Relaxed structures from a DFT study of interstitial H at the P core of the 90° Shockley partial in InP (F-43m)

They can include metastable forms and reference structures, such as a clean host or a free molecule. Learned potentials proposed many of the starting structures, and made any amorphous part.

The defect in the dipole's cell (HIn288P288, charge -2, net moment 1 μB), relaxed in r2SCAN:
577
Lattice="20.4103 -20.5032 0.021 22.9027 20.5032 -0.0398 0 0 16.707" pbc="T T T"
P 11.414 -10.693 0.016
P 21.132 -7.271 0.005
P 28.288 -7.28 0.003
In 8.955 -6.375 0.012
In 23.542 -6.403 0.002
In 30.687 -6.448 0.017
P 30.731 -3.911 0.012
P 37.679 -3.906 -0.006
P 8.857 -3.818 0.013
P 23.675 -3.847 0.003
In 3.971 -2.981 0.002
In 18.929 -2.995 -0.002
P 19.355 -0.461 -0.008
In 1.129 0.425 0
In 8.192 0.404 0.033
P 36.87 2.926 -0.009
P 22.069 2.984 -0.009
P 29.333 2.951 -0.009
In 17.38 3.895 -0.006
In 24.493 3.853 -0.011
P 31.873 6.324 0.017
P 17.445 6.437 -0.002
P 24.601 6.414 -0.009
In 34.297 7.215 -0.014
In 19.835 7.283 -0.011
In 27.023 7.262 -0.003
P 19.843 9.833 -0.01
P 27.054 9.825 -0.012
In 15.044 10.63 0.018
In 22.239 10.692 -0.018
In 29.477 10.674 -0.004
P 22.187 13.248 -0.027
P 29.445 13.24 -0.022
In 17.381 14.056 -0.013
In 24.59 14.103 -0.03
In 19.626 17.502 -0.031
P 3.553 -0.443 0.065
In 31.824 3.724 0.068
P 15.008 13.171 0.062
In 33.111 -3.088 0.189
In 14.543 0.591 0.197
P 33.778 -0.659 0.678
In 12.056 0.594 1.465
P 12.754 -3.727 1.929
P 35.959 -0.538 1.873
In 12.673 -6.307 2.028
P 29.92 -0.482 2.025
In 40.892 0.438 2.049
P 11.425 3.037 2.015
In 6.757 3.896 2.032
In 13.787 3.94 2.046
In 9.068 7.284 2.029
P 20.852 16.637 2.045
In 23.234 17.507 2.043
P 22.886 20.055 2.047
P 17.626 -17.515 2.089
In 20.03 -16.654 2.095
P 19.914 -14.098 2.092
P 27.086 -14.061 2.067
In 15.019 -13.285 2.098
In 22.319 -13.244 2.092
P 15.033 -10.7 2.092
P 22.286 -10.688 2.089
P 29.453 -10.68 2.075
In 31.865 -9.893 2.084
In 10.216 -9.777 2.107
In 17.459 -9.835 2.095
In 24.685 -9.821 2.09
P 31.853 -7.363 2.084
P 17.513 -7.267 2.101
P 24.717 -7.269 2.089
P 10.233 -7.187 2.098
In 19.94 -6.412 2.095
In 27.118 -6.417 2.086
P 20.087 -3.853 2.104
P 27.209 -3.865 2.081
P 5.231 -3.819 2.102
In 22.512 -2.974 2.09
In 29.609 -3.025 2.088
In 36.512 -3.022 2.085
In 7.653 -2.918 2.139
In 15.28 -2.936 2.06
P 15.901 -0.449 2.117
P 22.883 -0.43 2.092
In 4.797 0.43 2.131
In 18.274 0.416 2.108
In 25.309 0.453 2.052
P 4.395 2.975 2.071
P 18.507 2.973 2.081
P 25.686 2.996 2.083
In 35.542 3.679 2.079
In 20.9 3.849 2.084
In 28.148 3.827 2.084
P 35.501 6.294 2.066
P 21.006 6.408 2.08
P 28.234 6.398 2.086
P 13.841 6.474 2.078
In 30.678 7.22 2.108
In 16.249 7.259 2.086
In 23.408 7.277 2.079
P 16.25 9.801 2.097
P 23.439 9.837 2.073
P 30.707 9.809 2.084
In 18.637 10.667 2.08
In 25.849 10.698 2.073
P 18.59 13.215 2.072
P 25.816 13.259 2.064
In 20.975 14.086 2.064
In 28.232 14.124 2.068
In 34.23 -6.507 2.188
P 33.021 2.842 2.193
P 34.176 -3.979 2.311
P 7.25 -0.378 2.253
In 32.289 0.352 2.477
P 12.319 -0.424 3.855
In 37.241 0.407 3.933
In 11.647 -2.889 4.088
P 39.71 -0.438 4.111
In 28.807 0.42 4.089
P 14.922 2.968 4.12
P 36.875 2.958 4.147
P 7.877 3.104 4.144
In 39.292 3.836 4.132
In 10.267 3.94 4.114
P 10.259 6.481 4.12
P 24.451 16.646 4.138
In 19.665 17.524 4.129
P 21.233 -17.521 4.183
In 23.63 -16.662 4.185
P 16.285 -14.103 4.179
P 23.511 -14.107 4.18
In 18.7 -13.248 4.179
In 25.904 -13.25 4.173
P 11.419 -10.688 4.189
P 18.68 -10.688 4.178
P 25.857 -10.699 4.175
In 28.255 -9.868 4.168
In 13.832 -9.778 4.17
In 21.093 -9.832 4.178
P 21.14 -7.274 4.178
P 28.251 -7.33 4.173
P 13.86 -7.191 4.151
In 30.665 -6.587 4.174
In 16.309 -6.373 4.185
In 23.546 -6.402 4.175
In 9.034 -6.243 4.189
P 30.638 -4.07 4.153
P 37.722 -3.891 4.156
P 16.425 -3.809 4.194
P 23.68 -3.848 4.177
P 9.07 -3.636 4.198
In 3.949 -2.992 4.182
In 18.892 -2.973 4.187
In 26.087 -2.983 4.169
P 3.562 -0.448 4.177
P 19.331 -0.44 4.249
P 26.412 -0.436 4.167
In 1.158 0.432 4.157
In 14.716 0.395 4.195
In 21.751 0.439 4.205
P 29.344 2.947 4.19
P 22.075 2.988 4.175
In 17.313 3.82 4.161
In 24.493 3.864 4.168
P 31.879 6.33 4.217
P 17.413 6.377 4.169
P 24.61 6.427 4.167
In 19.806 7.247 4.167
In 34.306 7.222 4.152
In 12.657 7.29 4.167
In 27.031 7.287 4.165
P 12.646 9.826 4.17
P 19.831 9.803 4.163
P 27.079 9.857 4.16
In 15.056 10.618 4.189
In 22.226 10.675 4.162
In 29.504 10.73 4.159
P 15.038 13.152 4.22
P 22.182 13.231 4.152
P 29.512 13.313 4.151
In 17.4 14.064 4.161
In 24.581 14.092 4.151
In 31.856 3.735 4.279
In 32.939 -3.125 4.389
In 8.367 0.587 4.383
P 32.256 -0.637 5.019
In 10.85 0.587 5.654
P 30.213 -0.625 5.962
P 36.234 -0.483 6.071
In 29.605 -3.114 6.23
In 36.533 -3.031 6.227
In 40.902 0.438 6.186
P 11.432 3.036 6.178
In 13.822 3.857 6.224
In 28.127 3.857 6.245
P 13.835 6.413 6.239
P 35.559 6.403 6.246
In 9.07 7.282 6.221
In 25.846 10.683 6.249
P 18.602 13.2 6.238
P 25.806 13.243 6.24
In 20.981 14.089 6.24
In 28.221 14.102 6.235
P 20.86 16.644 6.221
In 23.243 17.519 6.229
P 22.919 20.071 6.222
P 17.617 -17.516 6.268
In 20.027 -16.659 6.272
P 19.911 -14.1 6.272
P 27.086 -14.064 6.276
In 15.073 -13.229 6.265
In 22.317 -13.248 6.27
P 15.055 -10.659 6.255
P 22.284 -10.689 6.269
P 29.454 -10.676 6.261
In 31.86 -9.869 6.284
In 10.219 -9.773 6.274
In 17.481 -9.818 6.265
In 24.683 -9.823 6.261
P 17.531 -7.258 6.259
P 24.715 -7.271 6.266
P 31.852 -7.332 6.289
P 10.233 -7.184 6.276
In 34.25 -6.528 6.319
In 19.956 -6.407 6.266
In 27.12 -6.438 6.265
In 12.673 -6.306 6.263
P 20.104 -3.852 6.263
P 27.203 -3.887 6.264
P 5.209 -3.848 6.262
P 12.742 -3.721 6.271
In 22.528 -2.977 6.269
In 7.619 -2.925 6.265
In 15.247 -2.918 6.306
P 7.003 -0.436 6.317
P 22.929 -0.437 6.278
In 4.636 0.424 6.303
In 18.109 0.427 6.326
In 25.333 0.463 6.273
P 4.385 2.982 6.262
P 18.48 2.972 6.26
P 25.681 3.008 6.261
In 20.885 3.841 6.259
In 35.655 3.838 6.251
In 6.758 3.889 6.26
P 20.997 6.402 6.258
P 28.229 6.42 6.258
In 16.235 7.233 6.257
In 23.402 7.269 6.255
In 30.664 7.265 6.272
P 16.252 9.777 6.267
P 23.434 9.829 6.252
P 30.701 9.84 6.254
In 18.639 10.651 6.25
P 34.216 -3.99 6.385
P 15.649 -0.38 6.424
P 33.236 2.926 6.368
In 33.921 0.436 6.639
P 10.579 -0.44 8.029
In 37.386 0.393 8.148
In 29.113 0.435 8.215
In 25.899 -13.196 8.349
In 28.282 -9.809 8.346
P 13.897 -7.234 8.328
P 37.714 -3.932 8.308
P 16.487 -3.846 8.35
In 11.273 -2.908 8.262
P 39.78 -0.454 8.29
P 26.627 -0.429 8.272
P 36.89 2.931 8.326
P 7.934 2.981 8.326
P 29.393 2.982 8.302
P 15.001 3.104 8.337
In 39.297 3.847 8.323
In 10.293 3.895 8.277
P 10.255 6.441 8.303
P 24.599 6.42 8.348
In 34.312 7.246 8.337
In 12.655 7.254 8.326
In 19.831 7.287 8.347
P 12.646 9.795 8.341
P 19.841 9.837 8.348
P 27.054 9.825 8.343
In 22.238 10.694 8.341
In 29.475 10.68 8.349
P 22.189 13.249 8.334
P 29.443 13.244 8.333
In 17.403 14.027 8.324
In 24.592 14.103 8.331
P 24.468 16.658 8.321
In 19.655 17.493 8.308
P 21.226 -17.52 8.366
In 23.62 -16.656 8.368
P 16.284 -14.093 8.36
P 23.516 -14.096 8.36
In 18.702 -13.241 8.362
P 11.42 -10.67 8.37
P 18.68 -10.678 8.359
P 25.878 -10.648 8.351
In 13.845 -9.805 8.351
In 21.095 -9.823 8.358
P 21.143 -7.263 8.359
P 28.31 -7.257 8.356
In 8.954 -6.372 8.368
In 16.338 -6.399 8.353
In 23.554 -6.395 8.358
In 30.715 -6.424 8.372
P 30.792 -3.862 8.355
P 8.856 -3.816 8.369
P 23.703 -3.836 8.356
In 3.975 -2.982 8.363
In 18.934 -2.989 8.36
In 26.117 -2.961 8.354
P 19.365 -0.455 8.356
P 3.566 -0.442 8.434
In 1.147 0.43 8.381
In 8.191 0.404 8.39
In 21.773 0.439 8.358
P 22.069 2.99 8.35
In 31.875 3.798 8.386
In 17.376 3.899 8.351
In 24.49 3.862 8.351
P 17.442 6.44 8.352
P 31.882 6.375 8.355
In 27.023 7.262 8.353
In 15.053 10.598 8.353
P 15.031 13.134 8.374
In 33.213 -3.115 8.54
In 14.539 0.593 8.554
P 34 -0.649 9.03
In 12.053 0.594 9.82
P 36.008 -0.625 10.048
P 12.755 -3.725 10.283
P 17.625 -17.509 10.449
P 19.915 -14.095 10.449
P 27.085 -14.057 10.423
In 15.027 -13.276 10.449
In 22.321 -13.239 10.447
P 15.039 -10.692 10.445
P 22.292 -10.682 10.444
P 29.447 -10.676 10.432
In 31.853 -9.882 10.444
In 17.465 -9.829 10.449
In 24.692 -9.812 10.444
P 24.733 -7.257 10.443
In 19.951 -6.406 10.45
In 27.134 -6.397 10.442
In 12.675 -6.304 10.384
P 27.254 -3.843 10.44
In 36.536 -3.134 10.408
In 22.54 -2.965 10.446
In 29.664 -3.005 10.45
In 15.28 -2.933 10.415
P 30.012 -0.452 10.404
P 22.972 -0.427 10.431
In 25.437 0.436 10.396
In 40.857 0.445 10.407
P 4.397 2.977 10.43
P 11.423 3.037 10.369
P 18.506 2.979 10.438
P 25.712 2.99 10.422
In 35.544 3.699 10.404
In 28.174 3.803 10.434
In 6.758 3.899 10.388
In 13.786 3.941 10.401
In 20.899 3.856 10.442
P 35.51 6.307 10.412
P 21.004 6.414 10.437
P 28.246 6.381 10.429
P 13.841 6.474 10.433
In 9.067 7.287 10.385
In 16.248 7.26 10.442
In 23.407 7.279 10.438
P 23.438 9.838 10.432
P 30.707 9.817 10.436
In 18.634 10.669 10.438
In 25.85 10.696 10.431
P 18.583 13.22 10.435
P 25.816 13.257 10.423
In 20.97 14.088 10.422
In 28.233 14.122 10.427
P 20.842 16.641 10.409
In 23.227 17.51 10.404
P 22.856 20.057 10.408
In 20.033 -16.651 10.454
In 10.218 -9.773 10.466
P 17.523 -7.261 10.455
P 31.837 -7.346 10.457
P 10.234 -7.184 10.454
In 34.252 -6.613 10.505
P 5.231 -3.821 10.463
P 20.11 -3.845 10.456
In 7.653 -2.918 10.497
P 15.901 -0.446 10.472
In 4.802 0.431 10.498
In 18.273 0.422 10.465
P 33.02 2.925 10.513
In 30.679 7.231 10.462
P 16.248 9.801 10.453
P 34.224 -4.102 10.609
P 7.254 -0.378 10.612
In 32.374 0.441 10.636
P 12.319 -0.424 12.209
H 34.516 -0.693 12.288
In 11.647 -2.89 12.443
P 39.585 -0.444 12.423
In 37.095 0.391 12.428
P 21.232 -17.519 12.54
In 23.63 -16.659 12.541
P 16.27 -14.117 12.534
P 23.511 -14.103 12.535
In 18.689 -13.256 12.535
In 25.905 -13.241 12.528
P 11.423 -10.695 12.543
P 18.678 -10.693 12.532
P 25.862 -10.689 12.53
In 13.833 -9.78 12.525
In 21.092 -9.833 12.532
In 28.258 -9.847 12.526
P 21.148 -7.274 12.531
P 28.258 -7.307 12.533
P 13.862 -7.192 12.504
In 30.658 -6.509 12.548
In 16.312 -6.373 12.537
In 23.556 -6.396 12.531
In 9.034 -6.246 12.546
P 37.685 -3.885 12.545
P 16.431 -3.808 12.545
P 23.709 -3.842 12.528
In 3.942 -2.992 12.538
In 18.9 -2.971 12.533
In 26.124 -2.967 12.542
P 3.546 -0.448 12.533
P 26.53 -0.432 12.52
In 1.137 0.431 12.517
In 14.714 0.396 12.548
In 21.784 0.433 12.53
P 29.352 2.947 12.546
P 36.833 2.945 12.489
P 14.922 2.969 12.474
P 22.088 2.985 12.52
P 7.878 3.104 12.498
In 17.312 3.827 12.517
In 39.267 3.821 12.487
In 10.268 3.94 12.468
In 24.512 3.851 12.516
P 17.41 6.385 12.529
P 24.618 6.416 12.515
P 10.258 6.481 12.473
In 34.31 7.214 12.512
In 12.655 7.292 12.52
In 19.804 7.254 12.525
In 27.042 7.272 12.513
P 12.643 9.828 12.522
P 19.826 9.81 12.523
P 27.083 9.844 12.511
In 22.223 10.678 12.519
In 29.506 10.723 12.519
P 22.174 13.235 12.512
P 29.514 13.306 12.507
In 17.383 14.065 12.526
In 24.576 14.092 12.507
P 24.442 16.647 12.497
In 19.628 17.518 12.486
P 30.639 -3.981 12.566
P 9.072 -3.638 12.553
P 19.353 -0.439 12.589
In 28.991 0.381 12.631
In 31.831 3.754 12.634
P 31.879 6.343 12.565
In 15.056 10.61 12.552
P 15.027 13.141 12.589
In 33.017 -3.241 12.668
P 33.169 -0.708 12.733
In 8.372 0.588 12.739
In 10.853 0.588 14.01
In 40.807 0.423 14.532
P 11.435 3.038 14.531
P 17.595 -17.523 14.618
In 20.01 -16.668 14.623
P 19.902 -14.107 14.625
P 27.085 -14.065 14.629
In 15.048 -13.255 14.623
In 22.31 -13.25 14.623
P 15.045 -10.679 14.608
P 22.283 -10.69 14.623
P 29.451 -10.678 14.613
In 31.854 -9.862 14.631
In 10.22 -9.783 14.63
In 17.471 -9.83 14.618
In 24.682 -9.816 14.615
P 17.527 -7.268 14.61
P 24.723 -7.262 14.622
P 31.842 -7.329 14.639
P 10.234 -7.192 14.629
In 19.952 -6.413 14.616
In 27.127 -6.403 14.625
In 12.673 -6.31 14.617
P 5.21 -3.851 14.613
P 20.103 -3.858 14.609
P 27.244 -3.856 14.633
P 12.743 -3.724 14.623
In 22.529 -2.982 14.611
In 36.493 -2.989 14.63
In 7.619 -2.926 14.617
P 30.301 -0.478 14.621
P 36.114 -0.462 14.59
P 22.933 -0.443 14.613
In 25.347 0.444 14.596
P 4.386 2.981 14.614
P 18.484 2.971 14.608
P 25.691 2.995 14.611
In 20.892 3.836 14.603
In 28.139 3.85 14.617
In 35.59 3.766 14.626
In 6.758 3.889 14.612
In 13.824 3.859 14.577
P 13.837 6.414 14.59
P 21.002 6.398 14.607
P 28.231 6.415 14.613
P 35.539 6.352 14.601
In 16.233 7.244 14.619
In 30.67 7.246 14.641
In 9.068 7.282 14.573
In 23.408 7.262 14.603
P 16.245 9.789 14.64
P 23.436 9.823 14.601
P 30.704 9.827 14.612
In 18.631 10.663 14.61
In 25.848 10.677 14.598
P 18.584 13.213 14.608
P 25.807 13.238 14.59
In 20.965 14.098 14.596
In 28.221 14.099 14.588
P 20.832 16.654 14.579
In 23.219 17.522 14.58
P 22.852 20.072 14.558
In 34.24 -6.523 14.695
In 15.249 -2.919 14.656
In 29.622 -2.914 14.651
P 7.002 -0.437 14.668
In 4.635 0.423 14.65
In 18.116 0.425 14.663
P 33.149 2.893 14.714
P 34.19 -3.998 14.768
P 15.654 -0.381 14.772
In 33.553 0.348 15.02
P 10.58 -0.441 16.382
In 11.274 -2.91 16.614
In 28.945 0.393 16.551
In 37.324 0.37 16.639
In 10.295 3.896 16.63
P 21.22 -17.524 16.711
In 23.614 -16.661 16.716
P 16.276 -14.101 16.715
P 23.51 -14.102 16.711
In 18.693 -13.247 16.715
In 25.893 -13.204 16.701
P 18.673 -10.685 16.712
P 25.868 -10.658 16.704
In 13.837 -9.818 16.703
In 21.087 -9.83 16.71
In 28.271 -9.824 16.699
P 13.893 -7.244 16.681
In 16.332 -6.407 16.704
P 16.482 -3.852 16.7
In 26.082 -2.964 16.697
P 26.485 -0.429 16.687
P 39.746 -0.449 16.669
In 21.76 0.435 16.686
P 7.936 2.98 16.677
P 15.003 3.103 16.689
In 39.273 3.838 16.681
P 10.256 6.442 16.654
In 12.658 7.255 16.676
P 12.648 9.794 16.683
P 24.465 16.658 16.661
